Relaxed structures from a DFT study of interstitial H near the interface of Si3N4 on the polar faces of GaN

They can include metastable forms and reference structures, such as a clean host or a free molecule. Learned potentials proposed many of the starting structures, and made any amorphous part.

A periodic cell (Ga75H22N146Si50, charge +1), relaxed in HSE06:
293
Lattice="11.4786 0 0 -0.4415 11.4701 0 -0.2932 -0.2245 23.9293" pbc="T T T"
H 7.231 10.311 0.02
N 10.152 1.235 0.436
N 0.024 6.642 0.529
N 9.172 4.409 0.672
N 6.987 1.971 0.822
N 3.835 2.719 0.831
N 0.753 3.575 0.832
N 6.124 4.988 0.754
N 2.162 8.866 0.832
N 10.533 9.645 0.784
N 4.299 11.094 0.775
N 1.684 0.435 0.866
N 3.054 5.789 0.882
N 8.3 7.364 0.922
N 5.261 8.087 0.895
N 7.41 10.409 1.007
Ga 8.735 2.503 1.235
Ga 0.391 1.677 1.328
Ga 10.127 7.851 1.336
Ga 9.222 10.977 1.308
Ga 6.522 0.274 1.443
Ga 3.376 0.907 1.446
Ga 5.686 3.182 1.397
Ga 2.586 4.092 1.436
Ga 10.933 4.9 1.368
Ga 7.837 5.568 1.442
Ga 4.754 6.27 1.406
Ga 1.775 7.04 1.351
Ga 0.835 10.184 1.385
Ga 3.913 9.346 1.488
Ga 6.995 8.621 1.553
N 0.339 1.749 3.324
N 8.791 2.507 3.266
N 10.934 4.865 3.302
N 1.688 7.098 3.347
N 10.1 7.855 3.306
N 9.213 10.942 3.295
N 6.525 0.198 3.401
N 3.467 0.957 3.408
N 5.644 3.269 3.366
N 2.554 4.01 3.398
N 7.867 5.554 3.37
N 4.811 6.322 3.383
N 3.905 9.371 3.411
N 0.807 10.128 3.365
N 6.999 8.615 3.459
Ga 0.75 3.551 3.817
Ga 7.003 1.997 3.944
Ga 1.673 0.453 3.969
Ga 10.077 1.236 3.984
Ga 3.898 2.743 4.016
Ga 9.19 4.269 3.959
Ga 6.097 5.036 4.013
Ga 3.022 5.817 3.965
Ga -0.055 6.622 3.995
Ga 8.346 7.338 4.007
Ga 2.121 8.87 4.016
Ga 10.522 9.652 3.971
Ga 7.448 10.429 4.001
Ga 5.227 8.091 4.051
Ga 4.338 11.163 4.055
H 1.609 2.785 5.534
N 7.004 1.985 5.923
N 0.894 3.416 5.918
N 9.241 4.255 5.918
N 3.039 5.828 5.942
N -0.047 6.562 5.947
N 10.529 9.638 5.934
N 1.675 0.468 5.962
N 10.071 1.203 5.955
N 3.886 2.756 5.982
N 6.124 5.029 5.958
N 8.351 7.335 5.951
N 5.232 8.104 5.986
N 2.132 8.878 5.966
N 7.446 10.408 5.955
N 4.335 11.167 6
Ga 6.556 0.205 6.6
Ga 3.445 0.964 6.637
Ga 8.751 2.478 6.589
Ga 5.682 3.239 6.591
Ga 10.948 4.823 6.592
Ga 7.89 5.548 6.561
Ga 4.81 6.317 6.601
Ga 1.725 7.097 6.598
Ga 10.105 7.871 6.6
Ga 7.008 8.62 6.577
Ga 3.898 9.375 6.615
Ga 0.811 10.141 6.62
Ga 9.198 10.884 6.615
Ga 0.309 1.622 6.702
Ga 2.688 4.106 6.686
N 8.761 2.486 8.536
N 5.669 3.231 8.539
N 11.014 4.766 8.512
N 7.893 5.552 8.494
N 4.797 6.284 8.545
N 1.725 7.082 8.534
N 10.118 7.889 8.544
N 7.003 8.618 8.518
N 6.55 0.188 8.56
N 3.445 0.963 8.585
N 0.381 1.712 8.627
N 2.591 4.024 8.593
N 3.896 9.352 8.551
N 0.818 10.142 8.588
N 9.215 10.896 8.572
Ga 9.211 4.286 9.13
Ga -0.043 6.593 9.142
Ga 8.34 7.345 9.122
Ga 5.241 8.079 9.147
Ga 10.07 1.209 9.222
Ga 6.992 1.971 9.195
Ga 3.913 2.737 9.241
Ga 6.136 5.01 9.162
Ga 3.028 5.815 9.229
Ga 2.139 8.857 9.228
Ga 7.442 10.388 9.197
Ga 4.323 11.134 9.186
Ga 1.715 0.423 9.304
Ga 0.844 3.501 9.259
Ga 10.549 9.668 9.292
N 9.211 4.33 11.046
N 8.348 7.368 11.033
N 10.062 1.232 11.148
N 6.149 4.974 11.108
N -0.055 6.62 11.054
N 5.25 8.038 11.078
N 4.282 11.083 11.117
N 6.996 1.956 11.156
N 3.902 2.748 11.183
N 0.835 3.52 11.238
N 3.013 5.8 11.159
N 2.148 8.825 11.179
N 7.431 10.386 11.162
N 1.719 0.416 11.268
N 10.555 9.732 11.318
Ga 6.479 0.151 11.725
Ga 8.775 2.558 11.706
Ga 10.966 4.858 11.666
Ga 7.88 5.614 11.718
Ga 4.809 6.243 11.718
Ga 10.094 7.885 11.735
Ga 7.002 8.576 11.709
Ga 5.673 3.21 11.79
Ga 1.677 7.047 11.826
Ga 3.935 9.271 11.757
Ga 3.492 0.95 11.876
Ga 0.355 1.701 11.856
Ga 2.612 4.046 11.935
Ga 9.127 10.989 11.884
Ga 0.931 10.092 12.02
H 0.218 1.513 13.397
H 3.724 1.098 13.454
N 6.112 0.011 13.557
N 8.95 2.945 13.552
N 10.801 5.189 13.591
N 8.09 5.763 13.629
N 5.024 6.084 13.608
N 9.995 7.805 13.628
N 6.984 8.264 13.594
N 1.397 7.125 13.741
N 4.059 8.666 13.742
N 2.953 4.272 13.805
N 9.032 -0.011 13.94
N 5.582 3.121 13.878
H -0.013 4.526 14.019
N 1.567 9.806 13.959
H 6.55 3.377 14.1
Si 9.159 4.564 14.084
H 4.266 9.597 14.131
Si 8.401 7.405 14.153
Si 5.497 7.594 14.199
Si -0.22 6.828 14.269
Si 4.555 4.636 14.369
H 0.461 2.649 14.471
Si 2.383 8.329 14.486
H 9.328 10.968 14.495
Si 5.62 1.333 14.599
Si 6.966 11.174 14.627
Si 8.848 1.711 14.718
N 0.56 3.395 15.16
N 7.272 1.368 15.293
Si 2.181 3.906 15.278
Si 0.902 10.592 15.255
N 1.53 0.798 15.509
N 9.21 4.316 15.748
N 10.679 10.643 15.675
N 3.373 2.737 15.85
N 4.666 0.463 15.906
N 10.112 1.832 15.907
N 5.694 7.641 15.907
N 8.468 7.848 15.856
N 6.591 10.167 15.927
N -0.392 6.778 16.014
N 4.704 4.826 16.096
Si 10.621 3.455 16.176
N 2.807 8.036 16.171
Si -0.089 0.799 16.282
Si 3.028 1.175 16.282
H 9.046 5.1 16.363
N 1.95 5.25 16.406
Si 7.038 8.58 16.439
Si 9.805 7.575 16.898
Si 4.378 7.924 16.902
N 1.29 10.02 16.892
Si 5.275 10.86 16.92
Si 4.534 3.336 16.99
H 6.416 2.048 17.071
Si 3.444 5.389 17.208
Si 0.492 5.745 17.156
Si -0.362 10.19 17.295
N 4.247 9.573 17.522
N 11.071 4.21 17.616
Si 2.513 9.16 17.598
N 5.688 2.348 17.723
H 6.808 6.047 17.843
N 2.592 1.352 17.926
N 10.302 8.908 17.933
N -0.14 0.307 18.001
N 9.4 6.425 18.089
N 4.062 6.696 18.103
N 6.845 0.114 18.174
N 3.498 3.999 18.207
N 7.083 8.762 18.152
H 2.045 0.611 18.336
N 0.602 6.744 18.586
H 8.742 2.14 18.674
Si 7.929 5.989 18.797
Si 2.674 2.724 18.939
Si 7.368 10.355 18.876
N 9.652 2.205 19.117
Si 10.062 3.887 19.051
Si 5.904 1.27 19.152
N 8.356 4.423 19.339
N 2.111 8.844 19.331
Si 10.365 0.68 19.413
Si 10.566 6.51 19.374
N 8.978 10.668 19.494
Si 10.108 9.294 19.633
Si 6.5 8.12 19.715
Si 4.275 6.274 19.823
Si 1.603 7.263 19.931
N 4.979 -0.073 19.954
N 1.302 3.028 19.968
N 3.813 2.287 20.123
N 10.931 4.976 20.077
N 5.425 4.9 20.179
N 7.496 6.855 20.248
N 2.562 5.858 20.269
N 9.894 7.772 20.315
N 4.894 7.922 20.27
N 6.639 9.748 20.315
N 6.396 2.475 20.364
Si 7.106 4.043 20.43
N 2.139 0.316 20.503
Si 1.128 4.657 20.607
N -0.026 9.886 20.583
Si 1.718 10.06 20.571
Si 3.772 0.725 20.797
Si 4.895 3.359 20.753
Si 4.783 9.734 20.798
Si 1.131 1.598 21.048
N 10.99 0.933 21.134
H -0.385 10.697 21.099
N 0.694 7.363 21.543
Si 8.688 7.372 21.463
H 0.15 8.223 21.491
N 3.14 9.884 21.667
Si 7.261 10.086 21.91
N 8.367 0.276 22.143
N 7.357 4.301 22.169
N 0.772 4.83 22.32
N 8.198 8.738 22.325
H 7.559 0.826 22.447
N 4.513 3.63 22.412
N 9.541 6.024 22.356
N 5.531 10.143 22.401
N 4.071 0.934 22.474
Si 9.803 1.256 22.486
N 1.669 2.298 22.539
N 10.116 3.031 22.52
H 5.482 6.122 22.559
Si -0.172 6.235 22.625
Si 8.962 4.396 22.822
Si 5.78 4.723 22.927
Si 4.052 10.825 22.949
Si 3.424 2.402 23.035
Si 0.373 3.352 23.031
H 1.926 8.646 23.741
H 10.17 9.404 23.694
H 7.956 7.303 23.842
H 5.007 7.918 23.807

A periodic cell (Ga75H22N146Si50, net moment 1 μB), relaxed in HSE06:
293
Lattice="11.4786 0 0 -0.4415 11.4701 0 -0.2932 -0.2245 23.9293" pbc="T T T"
H 7.263 10.299 0.018
N 10.151 1.222 0.393
N 0.036 6.664 0.49
N 9.157 4.399 0.632
N 6.129 4.982 0.749
N 1.723 0.402 0.775
N 6.996 1.965 0.813
N 3.848 2.707 0.807
N 0.756 3.573 0.803
N 3.069 5.808 0.82
N 2.176 8.859 0.834
N 10.543 9.644 0.792
N 4.313 11.088 0.768
N 8.312 7.358 0.924
N 5.275 8.085 0.898
N 7.424 10.404 1.007
Ga 0.411 1.628 1.241
Ga 8.744 2.501 1.232
Ga 10.915 4.926 1.298
Ga 1.784 7.034 1.346
Ga 9.234 10.975 1.321
Ga 6.534 0.27 1.444
Ga 3.38 0.9 1.436
Ga 5.694 3.174 1.402
Ga 2.618 4.107 1.377
Ga 7.846 5.561 1.447
Ga 4.757 6.269 1.409
Ga 10.138 7.849 1.352
Ga 0.852 10.181 1.388
Ga 3.924 9.342 1.493
Ga 7.007 8.617 1.561
N 0.343 1.667 3.197
N 10.909 4.904 3.193
N 8.807 2.51 3.26
N 2.596 4.01 3.315
N 1.693 7.085 3.341
N 10.109 7.859 3.315
N 9.216 10.943 3.302
N 6.533 0.197 3.4
N 3.47 0.951 3.394
N 5.651 3.259 3.366
N 7.871 5.548 3.372
N 4.808 6.315 3.382
N 3.912 9.367 3.412
N 0.821 10.125 3.362
N 7.004 8.612 3.464
Ga 0.75 3.514 3.597
Ga 7.019 1.999 3.948
Ga 1.677 0.46 3.975
Ga 10.109 1.248 3.979
Ga 3.886 2.742 4.015
Ga 9.23 4.275 3.965
Ga 6.101 5.029 4.014
Ga 3.014 5.791 3.974
Ga -0.053 6.594 3.998
Ga 8.355 7.333 4.012
Ga 2.124 8.857 4.017
Ga 10.533 9.654 3.975
Ga 7.456 10.428 4.007
Ga 5.229 8.082 4.054
Ga 4.343 11.163 4.053
H 0.785 3.465 5.398
N 7.024 1.987 5.927
N 9.236 4.28 5.931
N 10.534 9.647 5.939
N 1.685 0.459 5.963
N 10.117 1.223 5.958
N 3.906 2.747 5.977
N 6.12 5.031 5.96
N 3.027 5.789 5.95
N -0.064 6.566 5.958
N 8.348 7.341 5.957
N 5.231 8.096 5.989
N 2.134 8.863 5.969
N 7.456 10.413 5.96
N 4.342 11.164 6
N 0.839 3.495 6.441
Ga 6.564 0.21 6.598
Ga 3.446 0.969 6.628
Ga 8.782 2.494 6.586
Ga 5.688 3.238 6.588
Ga 7.888 5.55 6.563
Ga 4.792 6.302 6.598
Ga 1.715 7.072 6.597
Ga 10.108 7.877 6.599
Ga 7.009 8.623 6.576
Ga 3.898 9.37 6.611
Ga 0.818 10.141 6.621
Ga 9.217 10.909 6.61
Ga 0.373 1.652 6.745
Ga 2.66 4.038 6.713
Ga 10.947 4.825 6.689
N 8.77 2.495 8.544
N 5.676 3.231 8.544
N 7.881 5.562 8.503
N 4.793 6.29 8.548
N 1.72 7.08 8.543
N 7.002 8.624 8.521
N 6.553 0.192 8.562
N 3.448 0.965 8.589
N 10.974 4.812 8.626
N 10.113 7.906 8.553
N 3.897 9.354 8.552
N 0.824 10.143 8.597
N 9.215 10.907 8.574
N 0.389 1.689 8.693
N 2.62 4.025 8.65
Ga 8.339 7.351 9.123
Ga 5.241 8.081 9.142
Ga 10.075 1.215 9.235
Ga 7.002 1.976 9.19
Ga 9.192 4.298 9.162
Ga 6.129 5.015 9.16
Ga 3.027 5.814 9.236
Ga -0.051 6.616 9.172
Ga 2.139 8.853 9.225
Ga 7.446 10.392 9.19
Ga 4.324 11.138 9.18
Ga 1.723 0.422 9.328
Ga 3.921 2.737 9.257
Ga 0.841 3.511 9.26
Ga 10.549 9.68 9.288
N 8.347 7.373 11.039
N 9.192 4.334 11.08
N 6.143 4.979 11.112
N -0.056 6.64 11.085
N 5.25 8.041 11.079
N 4.284 11.085 11.118
N 10.056 1.237 11.166
N 6.995 1.957 11.159
N 3.908 2.745 11.204
N 3.011 5.81 11.173
N 2.149 8.829 11.183
N 7.434 10.388 11.161
N 1.731 0.419 11.301
N 0.831 3.526 11.26
N 10.556 9.742 11.324
Ga 6.482 0.151 11.717
Ga 8.769 2.559 11.719
Ga 10.961 4.866 11.661
Ga 7.87 5.622 11.727
Ga 4.806 6.248 11.717
Ga 10.09 7.898 11.742
Ga 7.001 8.582 11.707
Ga 5.677 3.214 11.792
Ga 1.678 7.054 11.835
Ga 3.935 9.274 11.752
Ga 3.506 0.953 11.887
Ga 0.354 1.709 11.863
Ga 2.609 4.051 11.933
Ga 9.127 10.993 11.883
Ga 0.933 10.095 12.022
H 0.2 1.511 13.405
N 6.111 -0.002 13.55
H 3.793 1.113 13.473
N 8.937 2.947 13.565
N 10.793 5.194 13.595
N 8.083 5.77 13.64
N 5.024 6.085 13.609
N 9.991 7.813 13.636
N 6.981 8.27 13.596
N 4.057 8.665 13.744
N 2.953 4.274 13.806
N 1.395 7.126 13.751
N 9.025 -0.01 13.948
N 5.582 3.124 13.88
H -0.019 4.532 14.016
N 1.571 9.806 13.963
H 6.55 3.373 14.109
Si 9.152 4.569 14.087
H 4.265 9.598 14.128
Si 8.398 7.41 14.154
Si 5.495 7.596 14.197
Si -0.225 6.831 14.267
Si 4.556 4.636 14.365
H 0.455 2.648 14.462
Si 2.382 8.33 14.487
H 9.322 10.968 14.499
Si 5.595 1.323 14.577
Si 6.959 11.173 14.625
Si 8.834 1.709 14.723
N 0.557 3.391 15.156
N 7.253 1.364 15.288
Si 2.178 3.903 15.273
Si 0.9 10.592 15.253
N 1.526 0.798 15.503
N 10.678 10.641 15.673
N 3.368 2.733 15.845
N 9.206 4.319 15.752
N 4.656 0.453 15.901
N 10.104 1.83 15.909
N 5.692 7.638 15.906
N 8.465 7.852 15.857
N 6.585 10.164 15.925
N -0.395 6.78 16.013
N 4.703 4.823 16.093
Si 10.617 3.453 16.169
N 2.804 8.035 16.173
Si -0.094 0.799 16.276
Si 3.024 1.17 16.276
H 9.057 5.107 16.366
N 1.947 5.248 16.402
Si 7.034 8.579 16.436
Si 9.803 7.578 16.894
Si 4.376 7.921 16.9
N 1.29 10.023 16.892
Si 5.271 10.857 16.914
Si 4.531 3.331 16.981
H 6.406 2.037 17.053
Si 0.489 5.744 17.149
Si 3.442 5.385 17.203
Si -0.362 10.192 17.293
N 4.246 9.57 17.521
N 11.069 4.208 17.608
Si 2.513 9.159 17.594
N 5.683 2.341 17.71
H 6.808 6.05 17.832
N 2.589 1.347 17.919
N 10.303 8.909 17.93
N -0.142 0.308 17.996
N 9.398 6.427 18.084
N 4.06 6.691 18.096
N 7.081 8.759 18.147
N 6.845 0.112 18.166
N 3.496 3.994 18.199
H 2.045 0.606 18.332
N 0.599 6.743 18.577
H 8.737 2.139 18.659
Si 7.926 5.99 18.788
Si 2.67 2.72 18.93
Si 7.365 10.352 18.869
Si 10.058 3.887 19.04
Si 5.902 1.266 19.14
N 9.646 2.204 19.105
N 8.35 4.422 19.324
N 2.11 8.841 19.323
Si 10.361 0.68 19.404
Si 10.565 6.512 19.368
N 8.975 10.668 19.483
Si 10.105 9.294 19.628
Si 6.496 8.117 19.709
Si 4.272 6.27 19.814
N 4.976 -0.077 19.939
Si 1.603 7.26 19.919
N 1.295 3.024 19.951
N 3.807 2.284 20.116
N 10.927 4.975 20.064
N 5.42 4.896 20.159
N 7.492 6.853 20.239
N 6.391 2.473 20.347
N 2.56 5.853 20.254
N 9.888 7.773 20.307
N 4.89 7.917 20.261
N 6.634 9.745 20.305
Si 7.099 4.042 20.413
N 2.137 0.311 20.491
Si 1.124 4.654 20.591
N -0.029 9.884 20.576
Si 1.716 10.055 20.565
Si 4.891 3.357 20.742
Si 3.771 0.72 20.785
Si 4.778 9.731 20.789
Si 1.129 1.594 21.034
N 10.987 0.928 21.117
H -0.385 10.697 21.09
N 0.694 7.362 21.518
Si 8.684 7.37 21.457
H 0.153 8.225 21.471
N 3.138 9.88 21.657
Si 7.255 10.086 21.9
N 8.354 0.278 22.112
N 7.35 4.299 22.145
N 0.769 4.831 22.299
N 9.538 6.02 22.335
N 8.193 8.739 22.312
H 7.548 0.827 22.424
N 4.515 3.627 22.398
N 5.526 10.138 22.388
N 4.078 0.927 22.457
Si 9.792 1.252 22.468
N 1.672 2.299 22.517
N 10.114 3.029 22.488
H 5.482 6.113 22.55
Si -0.171 6.241 22.607
Si 8.955 4.39 22.796
Si 5.78 4.716 22.926
Si 4.052 10.819 22.946
Si 3.431 2.392 23.018
Si 0.372 3.352 23.009
H 1.939 8.644 23.744
H 10.183 9.404 23.703
H 7.969 7.295 23.845
H 5.019 7.914 23.81

A periodic cell (Ga75H22N146Si50, net moment 1 μB), relaxed in HSE06:
293
Lattice="11.4786 0 0 -0.4415 11.4701 0 -0.2932 -0.2245 23.9293" pbc="T T T"
H 7.254 10.295 0.019
N 10.163 1.23 0.432
N 0.033 6.636 0.528
N 9.184 4.406 0.672
N 1.694 0.426 0.841
N 6.988 1.963 0.799
N 3.838 2.714 0.833
N 0.763 3.567 0.823
N 6.134 4.98 0.758
N 2.171 8.856 0.833
N 10.541 9.637 0.788
N 4.307 11.086 0.771
N 3.058 5.775 0.882
N 8.309 7.357 0.926
N 5.269 8.077 0.898
N 7.422 10.401 1.007
Ga 8.735 2.498 1.233
Ga 0.411 1.676 1.338
Ga 10.137 7.842 1.348
Ga 9.234 10.974 1.316
Ga 6.532 0.269 1.442
Ga 3.379 0.9 1.448
Ga 5.691 3.172 1.404
Ga 10.954 4.881 1.396
Ga 4.756 6.26 1.415
Ga 1.783 7.029 1.362
Ga 0.845 10.181 1.39
Ga 2.581 4.082 1.463
Ga 7.849 5.56 1.454
Ga 3.92 9.337 1.491
Ga 7.003 8.614 1.561
N 8.779 2.499 3.241
N 0.373 1.725 3.309
N 10.973 4.856 3.31
N 1.696 7.092 3.35
N 10.107 7.852 3.311
N 9.222 10.941 3.297
N 6.535 0.192 3.397
N 3.481 0.946 3.4
N 5.651 3.262 3.365
N 2.566 3.999 3.407
N 7.88 5.547 3.377
N 4.818 6.315 3.385
N 3.913 9.363 3.41
N 0.818 10.12 3.363
N 7.006 8.612 3.464
Ga 7.008 1.994 3.948
Ga 1.69 0.446 3.979
Ga 10.096 1.246 3.98
Ga 3.899 2.734 4.025
Ga 0.792 3.507 3.988
Ga 9.222 4.262 3.972
Ga 6.106 5.028 4.018
Ga 3.025 5.804 3.976
Ga -0.049 6.608 4.01
Ga 8.354 7.333 4.016
Ga 2.126 8.861 4.02
Ga 10.532 9.65 3.975
Ga 7.459 10.428 4.005
Ga 5.232 8.082 4.056
Ga 4.348 11.156 4.053
H 10.529 3.011 4.872
N 7.01 1.986 5.925
N 3.025 5.807 5.944
N 10.531 9.643 5.936
N 1.691 0.456 5.956
N 10.091 1.206 5.971
N 3.908 2.741 5.976
N 0.828 3.515 5.97
N 9.202 4.289 5.951
N 6.113 5.034 5.961
N -0.064 6.582 5.959
N 8.343 7.348 5.958
N 5.228 8.096 5.99
N 2.132 8.874 5.969
N 7.454 10.413 5.958
N 4.345 11.159 5.997
Ga 6.562 0.209 6.596
Ga 3.449 0.965 6.619
Ga 0.387 1.727 6.629
Ga 8.76 2.491 6.591
Ga 5.678 3.243 6.589
Ga 2.595 4.028 6.604
Ga 10.983 4.793 6.598
Ga 7.873 5.565 6.571
Ga 4.784 6.302 6.598
Ga 1.714 7.084 6.591
Ga 10.105 7.875 6.6
Ga 7.003 8.626 6.576
Ga 3.896 9.371 6.611
Ga 0.811 10.15 6.617
Ga 9.214 10.896 6.617
N 8.76 2.496 8.541
N 5.67 3.236 8.541
N 10.994 4.791 8.547
N 7.878 5.568 8.507
N 4.789 6.288 8.546
N 1.718 7.087 8.534
N 6.997 8.627 8.521
N 6.55 0.195 8.559
N 3.448 0.965 8.575
N 0.392 1.727 8.599
N 2.583 4.02 8.562
N 10.11 7.902 8.551
N 3.894 9.356 8.55
N 0.817 10.147 8.589
N 9.215 10.905 8.576
Ga 9.205 4.301 9.128
Ga -0.052 6.601 9.14
Ga 8.335 7.356 9.123
Ga 5.235 8.081 9.14
Ga 10.088 1.226 9.193
Ga 6.993 1.978 9.189
Ga 3.901 2.749 9.216
Ga 0.837 3.514 9.239
Ga 6.127 5.016 9.159
Ga 3.015 5.801 9.2
Ga 2.135 8.858 9.219
Ga 7.442 10.396 9.191
Ga 4.321 11.14 9.175
Ga 1.71 0.44 9.281
Ga 10.548 9.677 9.285
N 8.345 7.376 11.038
N 10.065 1.242 11.133
N 9.2 4.339 11.052
N 6.142 4.981 11.109
N 3.007 5.803 11.146
N -0.059 6.634 11.059
N 5.247 8.043 11.077
N 4.282 11.089 11.112
N 6.994 1.96 11.156
N 3.898 2.755 11.171
N 0.831 3.528 11.235
N 2.147 8.831 11.177
N 7.43 10.393 11.16
N 1.719 0.425 11.26
N 10.555 9.74 11.318
Ga 6.477 0.156 11.717
Ga 8.775 2.563 11.696
Ga 10.963 4.866 11.651
Ga 7.873 5.621 11.715
Ga 4.799 6.248 11.707
Ga 10.092 7.895 11.733
Ga 6.999 8.584 11.705
Ga 3.932 9.278 11.746
Ga 0.355 1.711 11.843
Ga 5.668 3.215 11.775
Ga 1.675 7.051 11.816
Ga 3.492 0.96 11.859
Ga 2.607 4.052 11.921
Ga 9.129 11 11.862
Ga 0.931 10.103 12.006
H 3.744 1.11 13.443
H 0.214 1.518 13.387
N 8.948 2.948 13.548
N 6.109 0.01 13.551
N 10.799 5.194 13.585
N 8.086 5.768 13.63
N 5.018 6.089 13.602
N 9.994 7.81 13.629
N 6.982 8.27 13.594
N 1.397 7.128 13.738
N 4.058 8.67 13.74
N 2.951 4.274 13.799
N 9.028 -0.003 13.937
N 5.578 3.125 13.872
H -0.014 4.532 14.007
N 1.568 9.811 13.957
H 6.547 3.378 14.091
Si 9.158 4.568 14.076
Si 8.399 7.408 14.149
H 4.265 9.603 14.124
Si 5.494 7.598 14.193
Si -0.221 6.831 14.262
Si 4.553 4.639 14.359
H 0.458 2.653 14.461
Si 2.382 8.334 14.479
H 9.324 10.973 14.486
Si 5.611 1.334 14.585
Si 6.963 11.179 14.622
Si 8.843 1.714 14.712
N 0.559 3.396 15.155
N 7.264 1.373 15.286
Si 2.179 3.908 15.27
Si 0.901 10.594 15.252
N 1.528 0.8 15.507
N 9.21 4.32 15.742
N 10.678 10.645 15.674
N 3.37 2.739 15.845
N 4.662 0.464 15.902
N 10.108 1.834 15.904
N 5.693 7.643 15.903
N 8.467 7.851 15.855
N 6.59 10.171 15.924
N -0.391 6.781 16.011
N 4.702 4.828 16.089
Si 10.619 3.457 16.169
N 2.806 8.038 16.168
Si -0.092 0.802 16.278
Si 3.026 1.177 16.277
H 9.049 5.106 16.355
N 1.95 5.251 16.401
Si 7.037 8.584 16.434
Si 9.805 7.578 16.894
Si 4.378 7.926 16.898
N 1.29 10.024 16.891
Si 5.274 10.863 16.915
Si 4.533 3.337 16.982
H 6.413 2.046 17.063
Si 3.444 5.391 17.202
Si 0.492 5.747 17.151
Si -0.361 10.194 17.294
N 4.247 9.575 17.518
N 11.07 4.211 17.61
Si 2.513 9.161 17.594
N 5.687 2.35 17.716
H 6.812 6.049 17.84
N 2.593 1.354 17.922
N 10.304 8.91 17.931
N -0.14 0.311 17.998
N 9.402 6.428 18.087
N 4.063 6.696 18.098
N 7.084 8.766 18.148
N 6.845 0.117 18.17
N 3.5 4 18.202
H 2.048 0.613 18.334
N 0.604 6.745 18.582
H 8.74 2.142 18.678
Si 7.931 5.99 18.795
Si 2.678 2.725 18.936
Si 7.369 10.358 18.872
Si 10.064 3.888 19.046
Si 5.902 1.274 19.148
N 9.654 2.207 19.114
N 8.358 4.425 19.336
N 2.112 8.844 19.327
Si 10.368 0.682 19.413
Si 10.57 6.512 19.372
N 8.979 10.671 19.49
Si 10.11 9.296 19.631
Si 6.504 8.122 19.712
Si 4.278 6.274 19.818
N 4.981 -0.071 19.949
Si 1.605 7.263 19.93
N 1.306 3.029 19.963
N 3.822 2.286 20.115
N 10.934 4.976 20.071
N 5.428 4.9 20.173
N 7.5 6.857 20.244
N 2.566 5.859 20.264
N 9.896 7.773 20.312
N 4.897 7.922 20.264
N 6.642 9.751 20.31
N 6.401 2.478 20.359
Si 7.112 4.044 20.432
N 2.143 0.317 20.498
Si 1.129 4.657 20.606
N -0.024 9.888 20.578
Si 1.722 10.061 20.568
Si 3.776 0.726 20.796
Si 4.899 3.36 20.753
Si 4.785 9.737 20.795
Si 1.135 1.599 21.046
N 10.994 0.932 21.13
H -0.381 10.7 21.094
N 0.697 7.36 21.539
Si 8.693 7.371 21.464
H 0.152 8.22 21.489
N 3.143 9.886 21.66
Si 7.264 10.09 21.908
N 8.372 0.277 22.142
N 7.364 4.3 22.168
N 0.775 4.829 22.314
N 8.201 8.74 22.317
N 4.52 3.628 22.41
N 9.546 6.024 22.353
N 5.533 10.144 22.394
H 7.568 0.821 22.47
N 4.075 0.934 22.471
Si 9.809 1.254 22.495
N 1.678 2.3 22.53
N 10.123 3.03 22.515
H 5.489 6.113 22.56
Si -0.166 6.234 22.634
Si 8.971 4.394 22.829
Si 5.788 4.716 22.936
Si 3.429 2.401 23.041
Si 0.381 3.351 23.032
Si 4.056 10.824 22.95
H 1.933 8.635 23.743
H 10.179 9.398 23.698
H 7.965 7.289 23.847
H 5.016 7.906 23.81
